Relaxed structures from a DFT study of a stack of Si4O5N2 on Si(001)

They can include metastable forms and reference structures, such as a clean host or a free molecule. Learned potentials proposed many of the starting structures, and made any amorphous part.

A periodic cell (H6N22O54Si154), relaxed in r2SCAN:
236
Lattice="11.5491 0 0 0 11.5491 0 -0.5436 -0.5228 28.8671" pbc="T T T"
O 10.912 7.293 0.162
O 3.305 11.324 0.322
O 0.397 11.35 0.298
Si 10.302 11.418 0.497
Si 9.299 3.843 0.567
O 5.15 6.024 0.59
Si 4.947 11.252 0.623
Si 2.196 3.557 0.652
Si 4.573 7.535 0.651
Si 5.196 3.283 0.824
Si 9.468 7.447 1.003
Si 2.272 7.587 1.011
Si 1.847 11.351 1.118
Si 9.561 1.789 1.809
O 5.554 8.071 1.837
Si 5.471 5.235 2.035
Si 1.792 5.525 2.019
Si 9.552 9.579 1.958
Si 5.486 1.457 2.133
Si 1.837 1.827 2.23
Si 9.377 5.515 2.227
Si 5.534 9.662 2.285
Si 1.818 9.422 2.376
Si 7.583 1.72 3.262
Si 11.353 1.858 3.41
Si 7.389 5.603 3.416
Si 11.402 5.558 3.426
Si 7.616 9.651 3.388
Si 3.648 5.559 3.503
Si 11.338 9.454 3.511
Si 3.697 1.723 3.629
Si 3.688 9.565 3.737
Si 7.495 3.648 4.733
Si 7.497 7.608 4.703
Si 7.582 -0.067 4.817
Si 11.354 7.498 4.811
Si 11.361 11.447 4.781
Si 3.698 3.685 4.913
Si 11.377 3.702 4.858
Si 3.697 7.512 4.872
Si 3.64 11.446 5.05
Si 9.405 7.531 6.135
Si 9.476 -0.107 6.192
Si 1.744 3.682 6.235
Si 5.642 3.671 6.215
Si 9.413 3.699 6.162
Si 1.734 7.533 6.185
Si 5.639 7.555 6.183
Si 5.656 11.425 6.22
Si 1.666 11.434 6.253
Si 9.417 5.629 7.54
Si 1.707 9.474 7.534
Si 9.443 9.478 7.509
Si 1.722 1.78 7.612
Si 5.624 1.766 7.593
Si 9.453 1.792 7.571
Si 1.743 5.628 7.577
Si 5.647 5.626 7.551
Si 5.616 9.481 7.551
Si 3.678 1.753 8.921
Si 7.535 1.76 8.944
Si 3.696 5.633 8.915
Si 7.532 5.63 8.949
Si 11.353 5.631 8.925
Si 3.647 9.496 8.87
Si 7.536 9.49 8.91
Si 11.355 9.485 8.904
Si 11.363 1.78 8.959
Si -0.176 -0.161 10.312
Si 3.658 -0.168 10.284
Si 7.523 -0.16 10.32
Si -0.176 3.697 10.295
Si 3.683 3.678 10.261
Si 7.52 3.682 10.277
Si -0.175 7.587 10.273
Si 3.659 7.597 10.254
Si 7.53 7.583 10.281
Si 9.435 3.646 11.619
Si 1.77 3.66 11.637
Si 5.596 3.687 11.631
Si 9.462 7.607 11.63
Si 5.582 7.661 11.61
Si 1.762 -0.17 11.688
Si 5.564 -0.159 11.663
Si 9.455 -0.154 11.684
Si 1.747 7.561 11.655
Si 9.479 5.615 12.844
Si 5.536 5.697 12.85
Si 5.562 1.76 13.019
Si 1.754 5.589 12.964
Si 1.745 1.757 13.061
Si 9.442 1.762 13.058
Si 1.803 9.463 13.081
Si 5.614 9.525 13.113
Si 9.447 9.495 13.077
Si 7.514 5.776 14.045
Si -0.215 5.439 14.252
Si 3.692 5.675 14.312
Si -0.185 1.71 14.443
Si 7.479 1.726 14.384
Si 3.672 1.813 14.44
Si -0.153 9.421 14.401
Si 3.712 9.461 14.53
Si 7.555 9.626 14.518
Si 7.327 3.86 15.29
Si -0.127 7.365 15.531
Si 7.527 7.55 15.595
Si -0.185 -0.236 15.813
Si 3.734 -0.1 15.822
Si -0.265 3.614 15.839
Si 3.61 3.809 15.751
Si 3.732 7.475 15.878
Si 7.62 -0.014 16.061
Si 9.065 3.859 16.752
Si 5.621 4.445 16.805
Si 9.485 7.085 16.779
Si 1.682 6.881 16.933
Si 1.746 0.173 17.031
H 1.729 1.672 17.045
Si 5.778 6.799 16.952
Si 1.701 4.372 17.071
Si 5.579 -0.042 17.318
N 9.285 5.428 17.415
Si 9.679 -0.041 17.481
O 8.302 2.76 17.785
O 1.365 7.845 18.234
O 5.361 10.109 18.216
N 5.65 1.342 18.438
O 6.04 3.953 18.352
N 9.771 7.633 18.419
O 10.241 1.117 18.536
O 6.279 6.973 18.511
O 9.47 10.233 18.467
Si 6.9 2.598 18.613
O 1.98 3.709 18.556
Si 9.698 6.004 18.951
Si 1.842 -0.057 19.368
Si 9.383 8.934 19.427
O 11.13 5.438 19.462
N 3.558 -0.107 19.623
O 3.411 8.664 19.568
Si 4.425 9.936 19.559
Si 1.802 8.372 19.693
Si 4.539 1.317 19.801
Si 7.133 7.058 19.89
Si 10.865 1.321 20.04
N 1.043 1.485 19.958
Si 1.921 3.036 20.035
N 7.795 8.661 20.018
O 7.403 2.317 20.117
N 8.481 5.919 20.127
N 1.181 9.988 20.061
N 3.483 2.523 20.578
O 1.352 7.098 20.684
O 7.556 -0.305 20.81
Si 0.441 5.697 20.821
O 10.367 9.024 20.77
O 5.409 9.7 20.82
O 10.599 -0.007 20.915
O 10.144 2.503 20.895
H 6.139 6.829 20.939
O 1.322 4.291 20.979
Si 7.014 9.74 21.075
Si 7.048 1.181 21.242
Si -0.108 10.193 21.187
N 5.367 1.155 21.354
Si 9.009 5.643 21.734
N 10.744 5.867 22.032
H 2.898 0.523 22.095
Si 3.878 1.611 22.082
O 8.619 4.154 22.229
Si 9.252 2.671 22.265
O 8 1.647 22.462
O 8.095 6.693 22.562
O 7.317 9.271 22.609
O 0.535 10.374 22.676
Si 7.228 7.817 23.323
O 5.64 7.43 23.369
O 10.181 2.451 23.56
O 3.947 2.051 23.652
H 1.242 4.718 23.742
Si 10.957 6.163 23.72
O 10.799 7.749 24.07
Si 1.008 10.894 24.167
H 7.072 4.382 24.336
N 0.859 5.463 24.309
O 3.226 8.095 24.337
O 2.517 -0.066 24.373
O 9.644 5.536 24.462
O 0.058 0.561 24.632
Si 4.705 7.516 24.689
Si 3.581 1.042 24.919
Si 10.488 1.675 24.941
N 7.834 7.751 24.925
N 0.877 9.488 25.129
N 7.107 4.954 25.169
Si 8.382 6.087 25.321
Si 10.904 8.759 25.343
O 4.916 0.274 25.422
O 4.597 6.03 25.374
O 9.788 9.921 25.428
Si 2.195 8.506 25.544
O 9.207 0.929 25.597
N 5.377 8.623 25.823
O 10.999 2.794 25.977
Si 1.347 5.552 25.964
Si 7.058 8.835 26.038
N 7.272 10.557 26.024
O 3.028 1.952 26.138
Si 5.73 5.147 26.166
O 1.808 7.08 26.215
Si 8.9 11.023 26.239
O 2.476 4.472 26.393
Si 5.933 -0.077 26.655
O 10.877 7.918 26.72
O 2.957 9.384 26.656
N 5.096 3.675 26.793
N 8.867 6.157 26.946
Si 3.401 3.29 27.014
N 0.004 5.26 27.009
Si 4.452 9.105 27.174
O 6.492 1.302 27.302
Si -0.395 3.621 27.349
O 6.29 6.038 27.416
Si 10.457 6.514 27.425
O 7.452 8.385 27.556
O 9.228 11.018 27.832
Si 6.079 2.756 27.927
Si 7.623 6.798 27.949
N 5.099 10.542 27.881
O 0.723 2.833 28.197
O 4.374 7.891 28.22
O 9.891 3.6 28.324
O 7.432 3.452 28.475
H 1.208 7.309 28.524
N 3.19 2.989 28.73

A periodic cell (H6N22O54Si154), relaxed in HSE06:
236
Lattice="11.5491 0 0 0 11.5491 0 -0.5436 -0.5228 28.8671" pbc="T T T"
O 10.914 7.281 0.159
O 3.3 11.318 0.342
O 0.391 11.351 0.324
Si 10.3 11.416 0.52
Si 9.3 3.83 0.57
O 5.15 6.03 0.612
Si 4.94 11.248 0.631
Si 2.196 3.564 0.663
Si 4.573 7.538 0.676
Si 5.18 3.29 0.83
Si 9.474 7.443 0.998
Si 2.273 7.583 1.039
Si 1.844 11.35 1.135
Si 9.566 1.786 1.828
O 5.553 8.074 1.859
Si 5.466 5.237 2.05
Si 1.799 5.521 2.044
Si 9.556 9.572 1.97
Si 5.48 1.46 2.135
Si 1.843 1.829 2.241
Si 9.382 5.511 2.226
Si 5.532 9.665 2.299
Si 1.816 9.422 2.393
Si 7.581 1.718 3.266
Si 11.358 1.859 3.421
Si 7.394 5.599 3.421
Si 11.402 5.555 3.436
Si 7.619 9.649 3.395
Si 3.65 5.561 3.522
Si 11.337 9.452 3.526
Si 3.7 1.723 3.639
Si 3.688 9.567 3.75
Si 7.497 3.645 4.739
Si 7.499 7.606 4.707
Si 7.583 -0.068 4.822
Si 11.355 7.494 4.82
Si 11.364 11.447 4.789
Si 3.702 3.684 4.924
Si 11.378 3.702 4.868
Si 3.698 7.514 4.883
Si 3.642 11.449 5.061
Si 9.406 7.53 6.141
Si 9.477 -0.106 6.196
Si 1.747 3.682 6.242
Si 5.647 3.67 6.222
Si 9.413 3.698 6.168
Si 1.735 7.532 6.192
Si 5.643 7.555 6.189
Si 5.66 11.425 6.225
Si 1.666 -0.114 6.259
Si 9.418 5.628 7.544
Si 1.709 9.474 7.538
Si 9.444 9.478 7.511
Si 1.724 1.78 7.617
Si 5.628 1.765 7.598
Si 9.455 1.792 7.575
Si 1.746 5.627 7.582
Si 5.65 5.626 7.555
Si 5.619 9.481 7.554
Si 3.68 1.753 8.922
Si 7.538 1.758 8.947
Si 3.699 5.634 8.917
Si 11.354 5.632 8.927
Si 3.649 9.497 8.87
Si 7.54 9.491 8.911
Si 11.357 9.486 8.904
Si 11.364 1.78 8.961
Si 7.534 5.631 8.952
Si -0.174 -0.161 10.313
Si 3.66 -0.168 10.284
Si 7.526 -0.16 10.322
Si -0.174 3.697 10.294
Si 3.686 3.678 10.259
Si 7.523 3.682 10.276
Si -0.173 7.588 10.271
Si 3.661 7.598 10.253
Si 7.533 7.584 10.281
Si 9.438 3.647 11.616
Si 1.773 3.661 11.633
Si 5.599 3.685 11.626
Si 9.464 7.611 11.628
Si 5.583 7.664 11.607
Si 1.764 -0.169 11.687
Si 5.566 -0.16 11.662
Si 9.458 -0.153 11.683
Si 1.748 7.563 11.652
Si 9.484 5.617 12.838
Si 5.537 5.696 12.839
Si 5.565 1.76 13.014
Si 1.757 5.591 12.958
Si 1.747 1.759 13.056
Si 9.445 1.764 13.053
Si 1.804 9.464 13.079
Si 5.617 9.525 13.11
Si 9.449 9.497 13.075
Si 7.516 5.778 14.03
Si -0.211 5.443 14.245
Si 3.698 5.674 14.301
Si -0.182 1.715 14.437
Si 7.482 1.726 14.378
Si 3.675 1.814 14.432
Si -0.152 9.423 14.399
Si 3.713 9.459 14.524
Si 7.556 9.628 14.514
Si 7.331 3.864 15.277
Si -0.123 7.365 15.528
Si 7.531 7.545 15.579
Si 3.613 3.811 15.738
Si -0.185 -0.229 15.805
Si 3.732 -0.098 15.812
Si -0.264 3.621 15.829
Si 3.741 7.469 15.864
Si 7.618 -0.01 16.055
Si 9.065 3.863 16.744
Si 5.625 4.447 16.787
Si 9.484 7.078 16.77
Si 5.787 6.797 16.943
Si 1.693 6.876 16.919
Si 1.745 0.191 17.017
H 1.729 1.691 17.011
Si 1.705 4.373 17.056
Si 5.571 -0.035 17.311
N 9.289 5.428 17.415
Si 9.678 -0.035 17.473
O 8.294 2.757 17.762
O 1.393 7.835 18.224
O 5.354 10.121 18.209
O 6.037 3.949 18.331
N 5.641 1.349 18.424
N 9.758 7.637 18.405
O 9.468 10.233 18.446
O 10.238 1.113 18.535
O 1.978 3.713 18.543
O 6.294 6.978 18.497
Si 6.896 2.598 18.595
Si 9.695 6.015 18.948
Si 1.843 -0.047 19.354
Si 9.383 8.942 19.413
O 11.124 5.457 19.464
N 3.556 -0.096 19.611
O 3.418 8.675 19.568
Si 4.425 9.949 19.553
Si 1.813 8.375 19.681
Si 4.535 1.327 19.789
N 1.043 1.492 19.942
Si 7.139 7.071 19.881
Si 10.868 1.318 20.036
Si 1.918 3.045 20.022
N 7.799 8.674 20.013
N 1.19 9.992 20.041
O 7.402 2.311 20.095
N 8.483 5.936 20.127
N 3.476 2.526 20.569
O 1.356 7.108 20.675
O 10.378 9.03 20.744
O 7.553 -0.3 20.826
Si 0.442 5.712 20.816
O 5.41 9.714 20.81
O 10.617 -0.011 20.907
O 10.147 2.485 20.905
H 6.138 6.847 20.927
O 1.319 4.303 20.962
Si 7.011 9.745 21.073
Si 7.041 1.19 21.23
Si -0.094 10.19 21.172
N 5.362 1.169 21.335
Si 9.013 5.654 21.732
N 10.748 5.886 22.03
H 2.9 0.52 22.083
Si 3.875 1.613 22.069
O 8.639 4.159 22.215
Si 9.25 2.671 22.266
O 7.982 1.668 22.452
O 8.084 6.69 22.561
O 7.304 9.262 22.603
O 0.549 10.361 22.662
Si 7.215 7.812 23.32
O 5.629 7.429 23.373
O 3.951 2.042 23.641
O 10.156 2.438 23.574
H 1.251 4.741 23.727
Si 10.952 6.17 23.721
O 10.792 7.75 24.085
Si 1.007 10.885 24.154
H 7.074 4.377 24.348
N 0.847 5.461 24.31
O 3.226 8.084 24.347
O 2.506 -0.055 24.364
O 9.634 5.544 24.451
O 0.041 0.541 24.61
Si 4.706 7.51 24.698
Si 3.582 1.041 24.912
Si 10.483 1.657 24.946
N 7.819 7.751 24.922
N 0.88 9.482 25.124
N 7.109 4.954 25.174
Si 8.377 6.094 25.315
O 4.905 0.262 25.423
O 4.608 6.028 25.382
Si 10.908 8.755 25.357
Si 2.193 8.493 25.548
O 9.784 9.905 25.466
O 9.213 0.911 25.617
N 5.37 8.619 25.834
O 11.013 2.764 25.985
Si 1.34 5.542 25.962
Si 7.05 8.833 26.042
N 7.266 10.554 26.04
O 3.042 1.959 26.129
Si 5.738 5.146 26.175
O 1.803 7.067 26.214
Si 8.896 11.012 26.266
O 2.47 4.466 26.388
Si 5.917 -0.084 26.66
O 10.897 7.908 26.727
O 2.951 9.363 26.665
N 5.096 3.679 26.803
N 8.872 6.167 26.936
Si 3.402 3.292 27.013
N -0.005 5.245 27.003
Si 4.445 9.097 27.186
O 6.462 1.297 27.307
Si -0.404 3.607 27.349
O 6.302 6.029 27.426
Si 10.46 6.507 27.423
O 7.45 8.38 27.555
Si 6.066 2.751 27.937
Si 7.632 6.798 27.945
N 5.086 10.537 27.888
O 9.218 11.013 27.858
O 0.705 2.842 28.226
O 4.37 7.897 28.247
O 9.867 3.581 28.302
O 7.418 3.422 28.506
H 1.213 7.287 28.547
N 3.182 2.996 28.728
